Relaxed structures: Pnma Ni2Ge(001) on P6/mmm TaB2(10-12)

3 cells of Ni2Ge(001) on 3 of TaB2(10-12), with [1-10] along [10-1-1]; the film is strained by +3.5% and −2.3% in the plane and −0.1% along its normal. The learned potential PET-MAD placed the film on the substrate, for up to three pairs of terminations. DFT then relaxed up to 6 Å on each side of the interface, with the rest of the substrate held and the rest of the film rigid, and the same atoms of each slab alone.

The interface (48 B, 24 Ge, 48 Ni and 24 Ta atoms), relaxed in r2SCAN+rVV10:
144
Lattice="0 6.2812 0 -9.2459 0 0 0 0 38.4" pbc="T T F"
B -9.243 4.449 6.678
B -6.161 4.449 6.678
B -3.079 4.449 6.678
B -7.703 5.237 6.931
B -4.621 5.237 6.931
B -1.539 5.237 6.931
Ta -7.704 2.974 7.508
Ta -4.622 2.974 7.508
Ta -1.54 2.974 7.508
B -7.704 0.523 7.732
B -4.622 0.523 7.732
B -1.54 0.523 7.732
B -6.163 1.267 8.184
B -3.081 1.267 8.184
B 0.001 1.267 8.184
Ta -6.163 5.211 8.864
Ta -3.081 5.211 8.864
Ta 0.001 5.211 8.864
B -6.164 2.789 9.293
B -3.082 2.789 9.293
B 0 2.789 9.293
B -7.705 3.577 9.756
B -4.623 3.577 9.756
B -1.541 3.577 9.756
Ta -7.704 1.198 10.189
Ta -4.622 1.198 10.189
Ta -1.54 1.198 10.189
B -7.705 5.116 10.691
B -4.623 5.116 10.691
B -1.541 5.116 10.691
B -6.164 5.878 11.149
B -3.082 5.878 11.149
B 0 5.878 11.149
Ta -6.164 3.489 11.602
Ta -3.082 3.489 11.602
Ta 0 3.489 11.602
B -6.166 1.107 12.07
B -3.08 1.105 12.075
B -0.004 1.107 12.079
B -7.712 1.858 12.533
B -4.622 1.859 12.53
B -1.54 1.856 12.537
Ta -7.708 5.748 13.01
Ta -4.623 5.749 13.006
Ta -1.539 5.748 13.025
B -7.709 3.374 13.481
B -4.627 3.376 13.477
B -1.541 3.375 13.475
B -6.169 4.129 13.94
B -3.089 4.132 13.948
B -9.238 4.129 13.954
Ta -6.174 1.762 14.381
Ta -3.078 1.762 14.407
Ta -0.008 1.754 14.425
B -6.173 5.643 14.881
B -3.083 5.659 14.896
B -0.009 5.655 14.904
B -7.72 0.131 15.35
B -4.619 0.135 15.32
B -1.553 0.128 15.389
Ta -1.533 4.028 15.739
Ta -7.715 4.032 15.782
Ta -4.636 4.048 15.776
B -4.629 1.703 16.208
B -7.718 1.693 16.252
B -1.546 1.682 16.303
B -6.18 2.453 16.716
B -3.08 2.434 16.778
B -0.018 2.435 16.86
Ta -6.131 0.118 17.059
Ta -3.154 0.095 17.147
Ta -0.008 0.089 17.154
Ni -2.876 4.062 17.946
Ni -4.706 2.271 18.11
Ni -7.65 1.949 18.235
Ni -0.06 3.964 18.204
Ni -1.645 1.943 18.337
Ni -5.213 4.558 18.698
Ni -7.527 5.757 18.929
Ge -1.641 5.447 19.34
Ge -4.877 0.464 19.5
Ge -7.36 3.671 19.692
Ni -0.059 0.917 19.829
Ni -3.322 2.979 19.965
Ni -2.66 0.76 20.638
Ni -5.708 2.469 20.596
Ni -9.081 4.824 20.725
Ge -1.175 2.689 20.792
Ge -7.378 0.426 21.046
Ge -4.548 4.508 21.067
Ni -8.201 2.559 21.729
Ni -2.178 4.672 21.69
Ni -5.069 0.387 21.814
Ni -0.523 0.492 22.344
Ni -6.7 4.639 22.328
Ni -3.592 2.547 22.421
Ge -2.818 0.406 22.972
Ge -5.921 2.483 22.976
Ge -9.004 4.612 23.026
Ni -1.165 2.726 23.275
Ni -7.34 0.61 23.367
Ni -4.245 4.814 23.376
Ni -4.713 0.962 24.255
Ni -7.795 3.056 24.255
Ni -1.63 5.15 24.255
Ge -9.205 1.188 24.624
Ge -3.041 3.281 24.624
Ge -6.123 5.375 24.624
Ni -2.286 1.134 25.284
Ni -5.368 3.228 25.284
Ni -8.45 5.322 25.284
Ni -6.909 1.134 25.919
Ni -0.745 3.228 25.919
Ni -3.827 5.321 25.919
Ge -4.582 1.188 26.578
Ge -7.664 3.281 26.578
Ge -1.5 5.375 26.578
Ni -0.092 0.953 26.931
Ni -3.174 3.046 26.931
Ni -6.256 5.14 26.931
Ni -2.685 0.652 27.854
Ni -5.767 2.746 27.854
Ni -8.849 4.84 27.854
Ge -7.427 0.435 28.212
Ge -1.263 2.529 28.212
Ge -4.345 4.623 28.212
Ni -5.101 0.486 28.854
Ni -8.184 2.58 28.854
Ni -2.019 4.673 28.854
Ni -0.46 0.505 29.415
Ni -3.542 2.599 29.415
Ni -6.624 4.693 29.415
Ge -2.717 0.536 30.23
Ge -5.799 2.63 30.23
Ge -8.881 4.724 30.23
Ni -7.215 0.692 30.553
Ni -1.051 2.786 30.553
Ni -4.133 4.88 30.553
Ni -4.69 0.966 31.299
Ni -7.772 3.06 31.299
Ni -1.608 5.154 31.299
Ge -9.228 1.056 31.748
Ge -3.064 3.15 31.748
Ge -6.146 5.243 31.748

The strained slab of Pnma Ni2Ge(001) alone (24 Ge and 48 Ni atoms), relaxed in r2SCAN+rVV10:
72
Lattice="0 6.2812 0 -9.2459 0 0 0 0 26.88" pbc="T T F"
Ni -2.258 1.251 6.81
Ni -5.337 3.345 6.811
Ni -8.421 5.44 6.811
Ni -6.963 1.115 7.255
Ni -0.797 3.206 7.253
Ni -3.88 5.301 7.255
Ge -4.615 1.204 7.432
Ge -7.695 3.3 7.428
Ge -1.532 5.391 7.426
Ni -0.146 0.965 8.087
Ni -3.225 3.06 8.087
Ni -6.307 5.155 8.085
Ni -2.785 0.604 9.03
Ni -5.871 2.699 9.031
Ni -8.953 4.79 9.03
Ge -7.517 0.396 9.37
Ge -1.351 2.492 9.37
Ge -4.434 4.584 9.369
Ni -5.171 0.47 10.035
Ni -8.253 2.563 10.037
Ni -2.09 4.657 10.038
Ni -0.553 0.471 10.64
Ni -3.635 2.565 10.64
Ni -6.717 4.659 10.64
Ge -2.895 0.39 11.317
Ge -5.977 2.483 11.317
Ge -9.059 4.577 11.317
Ni -7.386 0.61 11.693
Ni -1.222 2.704 11.693
Ni -4.304 4.798 11.693
Ni -4.791 0.923 12.573
Ni -7.873 3.016 12.573
Ni -1.709 5.11 12.573
Ge -0.037 1.148 12.942
Ge -3.119 3.241 12.942
Ge -6.201 5.335 12.942
Ni -2.365 1.094 13.601
Ni -5.447 3.188 13.601
Ni -8.529 5.282 13.601
Ni -6.988 1.094 14.236
Ni -0.824 3.188 14.236
Ni -3.906 5.282 14.236
Ge -4.661 1.148 14.896
Ge -7.743 3.241 14.896
Ge -1.579 5.335 14.896
Ni -0.171 0.913 15.248
Ni -3.253 3.006 15.248
Ni -6.335 5.1 15.248
Ni -2.764 0.612 16.171
Ni -5.845 2.706 16.171
Ni -8.928 4.8 16.171
Ge -7.506 0.395 16.53
Ge -1.342 2.489 16.53
Ge -4.424 4.583 16.53
Ni -5.18 0.446 17.171
Ni -8.262 2.54 17.171
Ni -2.098 4.634 17.171
Ni -0.539 0.465 17.733
Ni -3.621 2.559 17.733
Ni -6.703 4.653 17.733
Ge -2.796 0.496 18.547
Ge -5.878 2.59 18.547
Ge -8.96 4.684 18.547
Ni -7.293 0.652 18.87
Ni -1.129 2.746 18.87
Ni -4.211 4.84 18.87
Ni -4.769 0.926 19.617
Ni -7.851 3.02 19.617
Ni -1.687 5.114 19.617
Ge -0.061 1.016 20.066
Ge -3.143 3.11 20.066
Ge -6.225 5.203 20.066

The interface (48 B, 24 Ge, 48 Ni and 24 Ta atoms), relaxed in r2SCAN+rVV10:
144
Lattice="0 6.2812 0 -9.2459 0 0 0 0 38.4" pbc="T T F"
B -9.243 4.449 6.734
B -6.161 4.449 6.734
B -3.079 4.449 6.734
B -7.703 5.237 6.987
B -4.621 5.237 6.987
B -1.539 5.237 6.987
Ta -7.704 2.974 7.563
Ta -4.622 2.974 7.563
Ta -1.54 2.974 7.563
B -7.704 0.523 7.787
B -4.622 0.523 7.787
B -1.54 0.523 7.787
B -6.163 1.267 8.24
B -3.081 1.267 8.24
B 0.001 1.267 8.24
Ta -6.163 5.211 8.919
Ta -3.081 5.211 8.919
Ta 0.001 5.211 8.919
B -6.164 2.789 9.349
B -3.082 2.789 9.349
B 0 2.789 9.349
B -7.705 3.577 9.812
B -4.623 3.577 9.812
B -1.541 3.577 9.812
Ta -7.704 1.198 10.245
Ta -4.622 1.198 10.245
Ta -1.54 1.198 10.245
B -7.705 5.116 10.746
B -4.623 5.116 10.746
B -1.541 5.116 10.746
B -6.164 5.878 11.205
B -3.082 5.878 11.205
B 0 5.878 11.205
Ta -6.164 3.489 11.658
Ta -3.082 3.489 11.658
Ta 0 3.489 11.658
B -6.164 1.11 12.135
B -3.08 1.112 12.122
B 0 1.11 12.121
B -7.707 1.868 12.584
B -4.622 1.872 12.583
B -1.537 1.859 12.591
Ta -7.702 5.755 13.07
Ta -4.628 5.763 13.06
Ta -1.538 5.753 13.07
B -7.703 3.387 13.544
B -4.629 3.391 13.539
B -1.538 3.378 13.529
B -9.228 4.14 14.011
B -6.17 4.144 14.015
B -3.089 4.136 14.004
Ta -9.237 1.752 14.44
Ta -6.171 1.765 14.45
Ta -3.086 1.759 14.433
B -3.084 5.667 14.925
B -9.243 5.668 14.958
B -6.171 5.663 14.982
B -7.705 0.144 15.42
B -1.536 0.138 15.43
B -4.647 0.156 15.378
Ta -1.526 4.029 15.789
Ta -7.704 4.056 15.864
Ta -4.619 4.066 15.859
B -7.704 1.705 16.337
B -4.621 1.72 16.275
B -1.544 1.681 16.371
B -3.048 2.446 16.799
B -0.007 2.389 16.752
B -6.176 2.486 16.797
Ta -3.148 0.129 17.115
Ta -9.224 0.116 17.225
Ta -6.159 0.185 17.209
Ni -4.626 2.382 18.142
Ni -2.709 3.975 18.128
Ni -7.71 2.278 18.298
Ge -0.23 3.934 18.262
Ge -4.982 4.657 18.729
Ni -7.486 4.959 19.095
Ge -1.835 0.428 19.224
Ni -4.259 0.511 19.593
Ni -1.313 2.738 19.889
Ni -8.976 0.714 20.052
Ge -6.676 0.736 20.109
Ni -5.964 2.95 20.117
Ni -2.874 4.877 20.442
Ge -3.658 2.684 20.564
Ni -8.275 3.033 20.837
Ge -0.516 4.867 20.939
Ni -5.468 5.177 21.065
Ni -2.3 0.948 21.382
Ni -5.113 1.316 21.938
Ni -7.836 5.63 21.937
Ni -1.845 3.319 22.145
Ge -0.268 1.557 22.297
Ge -6.605 3.611 22.356
Ge -3.672 5.768 22.452
Ni -4.282 3.531 22.962
Ni -7.336 1.496 23.139
Ni -1.175 5.69 23.098
Ni -8.863 3.581 23.633
Ni -5.831 5.664 23.684
Ni -2.77 1.481 23.755
Ge -5.067 1.544 24.34
Ge -1.985 3.638 24.34
Ge -8.149 5.731 24.34
Ni -0.312 1.319 24.709
Ni -6.476 3.413 24.709
Ni -3.394 5.507 24.709
Ni -6.962 1.001 25.596
Ni -3.88 3.095 25.596
Ni -0.798 5.188 25.596
Ge -2.208 0.776 25.965
Ge -8.372 2.869 25.965
Ge -5.29 4.963 25.965
Ni -4.536 0.829 26.625
Ni -1.454 2.923 26.625
Ni -7.618 5.017 26.625
Ni -9.149 0.814 27.209
Ni -6.067 2.908 27.209
Ni -2.986 5.002 27.209
Ge -6.846 0.781 27.953
Ge -3.764 2.874 27.953
Ge -0.682 4.968 27.953
Ni -2.349 1.004 28.262
Ni -8.513 3.097 28.262
Ni -5.431 5.191 28.262
Ni -4.937 1.298 29.192
Ni -1.855 3.392 29.192
Ni -8.019 5.486 29.192
Ge -0.408 1.466 29.475
Ge -6.572 3.56 29.475
Ge -3.49 5.653 29.475
Ni -7.331 1.407 30.375
Ni -4.249 3.501 30.375
Ni -1.167 5.594 30.375
Ni -2.724 1.446 30.725
Ni -8.888 3.54 30.725
Ni -5.806 5.633 30.725
Ge -5.009 1.439 31.591
Ge -1.927 3.533 31.591
Ge -8.091 5.627 31.591
Ni -0.313 1.3 31.689
Ni -6.477 3.394 31.689
Ni -3.395 5.487 31.689

The strained slab of Pnma Ni2Ge(001) alone (24 Ge and 48 Ni atoms), relaxed in r2SCAN+rVV10:
72
Lattice="0 6.2812 0 -9.2459 0 0 0 0 26.88" pbc="T T F"
Ni -7.013 1.082 6.909
Ni -3.938 3.183 6.909
Ni -0.855 5.273 6.909
Ge -2.32 0.935 6.999
Ge -8.482 3.027 6.999
Ge -5.404 5.126 6.999
Ni -4.623 0.952 7.854
Ni -1.542 3.044 7.854
Ni -7.708 5.137 7.854
Ni -0.022 0.996 8.208
Ni -6.186 3.09 8.209
Ni -3.105 5.183 8.211
Ge -6.913 0.904 9.116
Ge -3.826 2.996 9.116
Ge -0.746 5.09 9.116
Ni -2.377 1.061 9.416
Ni -8.541 3.154 9.417
Ni -5.462 5.25 9.416
Ni -4.958 1.356 10.322
Ni -1.873 3.447 10.323
Ni -8.037 5.54 10.323
Ge -0.463 1.576 10.65
Ge -6.626 3.669 10.65
Ge -3.547 5.765 10.65
Ni -7.408 1.542 11.354
Ni -4.324 3.636 11.352
Ni -1.243 5.729 11.352
Ni -2.77 1.526 11.989
Ni -8.934 3.619 11.989
Ni -5.852 5.713 11.989
Ge -5.095 1.579 12.632
Ge -2.013 3.673 12.632
Ge -8.177 5.766 12.632
Ni -0.34 1.354 13.001
Ni -6.504 3.448 13.001
Ni -3.422 5.542 13.001
Ni -6.99 1.036 13.887
Ni -3.908 3.13 13.887
Ni -0.826 5.223 13.887
Ge -2.236 0.811 14.257
Ge -8.4 2.905 14.257
Ge -5.318 4.998 14.257
Ni -4.564 0.864 14.916
Ni -1.482 2.958 14.916
Ni -7.646 5.052 14.916
Ni -9.178 0.849 15.5
Ni -6.096 2.943 15.5
Ni -3.014 5.037 15.5
Ge -6.874 0.816 16.244
Ge -3.792 2.909 16.244
Ge -0.71 5.003 16.244
Ni -2.378 1.039 16.553
Ni -8.542 3.132 16.553
Ni -5.46 5.226 16.553
Ni -4.966 1.333 17.483
Ni -1.884 3.427 17.483
Ni -8.047 5.521 17.483
Ge -0.436 1.501 17.766
Ge -6.6 3.595 17.766
Ge -3.518 5.688 17.766
Ni -7.359 1.442 18.666
Ni -4.277 3.536 18.666
Ni -1.195 5.629 18.666
Ni -2.752 1.481 19.016
Ni -8.916 3.575 19.016
Ni -5.834 5.669 19.016
Ge -5.037 1.474 19.882
Ge -1.955 3.568 19.882
Ge -8.119 5.662 19.882
Ni -0.341 1.335 19.98
Ni -6.505 3.429 19.98
Ni -3.423 5.522 19.98

The interface (48 B, 24 Ge, 48 Ni and 24 Ta atoms), relaxed in r2SCAN+rVV10:
144
Lattice="0 6.2812 0 -9.2459 0 0 0 0 38.4" pbc="T T F"
Ta -6.166 0.583 6.78
Ta -3.084 0.583 6.78
Ta -0.002 0.583 6.78
B -6.163 4.513 7.126
B -3.081 4.513 7.126
B 0.001 4.513 7.126
B -7.704 5.202 7.29
B -4.622 5.202 7.29
B -1.54 5.202 7.29
Ta -7.704 2.939 8.053
Ta -4.622 2.939 8.053
Ta -1.54 2.939 8.053
B -7.705 0.521 8.493
B -4.623 0.521 8.493
B -1.541 0.521 8.493
B -6.164 1.305 8.941
B -3.082 1.305 8.941
B 0 1.305 8.941
Ta -6.163 5.213 9.424
Ta -3.081 5.213 9.424
Ta 0.001 5.213 9.424
B -6.164 2.84 9.884
B -3.082 2.84 9.884
B 0 2.84 9.884
B -7.705 3.607 10.341
B -4.623 3.607 10.341
B -1.541 3.607 10.341
Ta -7.704 1.223 10.794
Ta -4.622 1.223 10.794
Ta -1.54 1.223 10.794
B -7.705 5.125 11.274
B -4.623 5.125 11.274
B -1.541 5.125 11.274
B -6.164 5.874 11.742
B -3.082 5.874 11.742
B 0 5.874 11.742
Ta -9.237 3.492 12.229
Ta -6.174 3.493 12.224
Ta -3.091 3.488 12.217
B -9.242 1.115 12.685
B -6.173 1.12 12.685
B -3.085 1.108 12.664
B -4.639 1.886 13.131
B -1.533 1.876 13.13
B -7.705 1.885 13.158
Ta -7.702 5.782 13.613
Ta -4.64 5.775 13.575
Ta -1.538 5.768 13.58
B -7.708 3.401 14.142
B -4.636 3.402 14.098
B -1.538 3.396 14.071
B -3.096 4.168 14.53
B -9.236 4.165 14.582
B -6.178 4.155 14.611
Ta -9.242 1.768 15.047
Ta -6.172 1.799 15.032
Ta -3.087 1.771 14.958
B -6.173 5.682 15.494
B -3.088 5.681 15.514
B -9.23 5.67 15.556
B -4.601 0.143 15.896
B -1.531 0.117 15.985
B -7.729 0.15 16.034
Ta -1.579 4.045 16.295
Ta -4.604 4.059 16.399
Ta -7.714 4.053 16.506
B -4.595 1.643 16.797
B -1.537 1.606 16.849
B -7.718 1.669 16.946
B -3.037 2.371 17.193
B -0.072 2.491 17.318
Ni -6.072 0.232 17.374
B -6.143 2.403 17.423
Ni -2.071 6.157 17.992
Ni -0.541 4.259 18.528
Ni -5.931 4.055 18.6
Ni -4.195 1.984 18.707
Ni -1.585 2.086 18.85
Ge -3.031 4.098 18.767
Ni -8.108 2.417 18.876
Ni -4.369 5.9 19.27
Ge -0.152 0.249 19.353
Ni -7.899 4.791 19.744
Ge -6.07 2.008 19.923
Ni -1.86 5.254 20.485
Ge -3.15 1.228 20.724
Ni -4.341 3.41 20.658
Ni -7.694 0.769 20.786
Ge -0.273 3.394 20.801
Ge -6.02 5.362 20.817
Ni -0.909 1.222 21.528
Ni -7.155 3.286 21.631
Ni -3.952 5.542 21.803
Ni -5.522 1.268 22.25
Ni -2.361 3.331 22.219
Ni -8.709 5.349 22.235
Ge -4.754 3.398 22.928
Ge -1.722 5.521 22.875
Ge -7.85 1.255 22.972
Ni -3.132 1.165 23.202
Ni -0.021 3.138 23.215
Ni -6.231 5.29 23.201
Ni -0.504 0.761 24.153
Ni -6.668 2.855 24.153
Ni -3.586 4.949 24.153
Ge -4.996 0.536 24.522
Ge -1.914 2.63 24.522
Ge -8.078 4.724 24.522
Ni -7.324 0.59 25.182
Ni -4.242 2.683 25.182
Ni -1.16 4.777 25.182
Ni -2.701 0.59 25.817
Ni -8.865 2.684 25.817
Ni -5.783 4.777 25.817
Ge -0.374 0.536 26.477
Ge -6.538 2.63 26.477
Ge -3.456 4.724 26.477
Ni -5.13 0.771 26.829
Ni -2.048 2.865 26.829
Ni -8.212 4.959 26.829
Ni -7.723 1.072 27.752
Ni -4.641 3.165 27.752
Ni -1.559 5.259 27.752
Ge -3.219 1.289 28.11
Ge -0.137 3.382 28.11
Ge -6.301 5.476 28.11
Ni -0.893 1.238 28.752
Ni -7.057 3.331 28.752
Ni -3.975 5.425 28.752
Ni -5.498 1.219 29.313
Ni -2.416 3.312 29.313
Ni -8.58 5.406 29.313
Ge -7.755 1.188 30.128
Ge -4.673 3.281 30.128
Ge -1.591 5.375 30.128
Ni -3.006 1.031 30.451
Ni -9.17 3.125 30.451
Ni -6.088 5.219 30.451
Ni -0.482 0.758 31.198
Ni -6.646 2.851 31.198
Ni -3.564 4.945 31.198
Ge -5.02 0.668 31.647
Ge -1.938 2.762 31.647
Ge -8.102 4.856 31.647
